Relaxed crystal structures

Li2MgHfS4 (I-4), relaxed in r2SCAN:
{"group": "I-4", "cell": {"a": 5.683, "c": 11.158}, "sites": [["Li", "2a", 0, 0, 0], ["Li", "2c", 0, 0.5, 0.25], ["Mg", "2b", 0, 0, 0.5], ["Hf", "2d", 0, 0.5, 0.75], ["S", "8g", 0.2444, 0.2573, 0.8732]]}

Li2MgGeS4 (P-42m), relaxed in r2SCAN:
{"group": "P-42m", "cell": {"a": 5.958, "c": 6.057}, "sites": [["Ge", "1a", 0, 0, 0], ["Mg", "1c", 0, 0, 0.5], ["Li", "2e", 0.5, 0, 0], ["S", "4n", 0.2117, 0.2117, 0.2175]]}

LiMgBS3 (P6322), relaxed in r2SCAN:
{"group": "P6_322", "cell": {"a": 5.92, "c": 6.475}, "sites": [["B", "2a", 0, 0, 0], ["Li", "2c", "1/3", "2/3", 0.25], ["Mg", "2d", "1/3", "2/3", 0.75], ["S", "6g", 0.3091, 0, 0]]}
